Relaxed crystal structures

Sc8Sb4S3 (C2/m), relaxed in r2SCAN:
{"group": "C2/m", "cell": {"a": 11.113, "b": 11.13, "c": 7.831, "beta": 134.66}, "sites": [["Sc", "4g", 0, 0.2567, 0], ["Sc", "4h", 0, 0.2409, 0.5], ["Sc", "4i", 0.2449, 0, 0.5108], ["Sc", "4i", 0.2444, 0, 0.9759], ["Sb", "2a", 0, 0, 0], ["Sb", "2d", 0, 0.5, 0.5], ["Sb", "4e", 0.25, 0.25, 0], ["S", "2c", 0, 0, 0.5], ["S", "4f", 0.25, 0.25, 0.5]]}

Sc8Sb4Se3 (C2/m), relaxed in r2SCAN:
{"group": "C2/m", "cell": {"a": 11.295, "b": 11.315, "c": 7.963, "beta": 134.66}, "sites": [["Sc", "4g", 0, 0.2543, 0], ["Sc", "4h", 0, 0.246, 0.5], ["Sc", "4i", 0.2471, 0, 0.5051], ["Sc", "4i", 0.2487, 0, 0.9881], ["Sb", "2a", 0, 0, 0], ["Sb", "2d", 0, 0.5, 0.5], ["Sb", "4e", 0.25, 0.25, 0], ["Se", "2c", 0, 0, 0.5], ["Se", "4f", 0.25, 0.25, 0.5]]}

Y8As4S3 (C2/m), relaxed in r2SCAN:
{"group": "C2/m", "cell": {"a": 11.312, "b": 11.331, "c": 7.988, "beta": 134.65}, "sites": [["Y", "4g", 0, 0.25, 0], ["Y", "4h", 0, 0.2501, 0.5], ["Y", "4i", 0.2459, 0, 0.4942], ["Y", "4i", 0.2499, 0, 0.9978], ["As", "2a", 0, 0, 0], ["As", "2d", 0, 0.5, 0.5], ["As", "4e", 0.25, 0.25, 0], ["S", "2c", 0, 0, 0.5], ["S", "4f", 0.25, 0.25, 0.5]]}

Sc8Sb4S3 (R-3m), relaxed in r2SCAN:
{"group": "R-3m", "cell": {"a": 7.829, "c": 19.175}, "sites": [["Sc", "6c", 0, 0, 0.2592], ["Sc", "18h", 0.4972, 0.5028, 0.2592], ["Sb", "3b", 0, 0, 0.5], ["Sb", "9d", 0.5, 0, 0.5], ["S", "9e", 0.5, 0, 0]]}

Y8As4S3 (C2/m), relaxed in PBEsol:
{"group": "C2/m", "cell": {"a": 11.181, "b": 11.196, "c": 7.895, "beta": 134.76}, "sites": [["Y", "4g", 0, 0.2497, 0], ["Y", "4h", 0, 0.2492, 0.5], ["Y", "4i", 0.2466, 0, 0.4965], ["Y", "4i", 0.2495, 0, 0.9968], ["As", "2a", 0, 0, 0], ["As", "2d", 0, 0.5, 0.5], ["As", "4e", 0.25, 0.25, 0], ["S", "2c", 0, 0, 0.5], ["S", "4f", 0.25, 0.25, 0.5]]}

Sc8As4S3 (C2/m), relaxed in PBEsol:
{"group": "C2/m", "cell": {"a": 10.517, "b": 10.527, "c": 7.424, "beta": 134.76}, "sites": [["Sc", "4g", 0, 0.2499, 0], ["Sc", "4h", 0, 0.2488, 0.5], ["Sc", "4i", 0.2459, 0, 0.4966], ["Sc", "4i", 0.2486, 0, 0.9951], ["As", "2a", 0, 0, 0], ["As", "2d", 0, 0.5, 0.5], ["As", "4e", 0.25, 0.25, 0], ["S", "2c", 0, 0, 0.5], ["S", "4f", 0.25, 0.25, 0.5]]}

Sc8Sb4Te3 (C2/m), relaxed in r2SCAN:
{"group": "C2/m", "cell": {"a": 11.643, "b": 11.66, "c": 8.231, "beta": 134.82}, "sites": [["Sc", "4g", 0, 0.2483, 0], ["Sc", "4h", 0, 0.2545, 0.5], ["Sc", "4i", 0.249, 0, 0.492], ["Sc", "4i", 0.253, 0, 0.0051], ["Sb", "2a", 0, 0, 0], ["Sb", "2d", 0, 0.5, 0.5], ["Sb", "4e", 0.25, 0.25, 0], ["Te", "2c", 0, 0, 0.5], ["Te", "4f", 0.25, 0.25, 0.5]]}
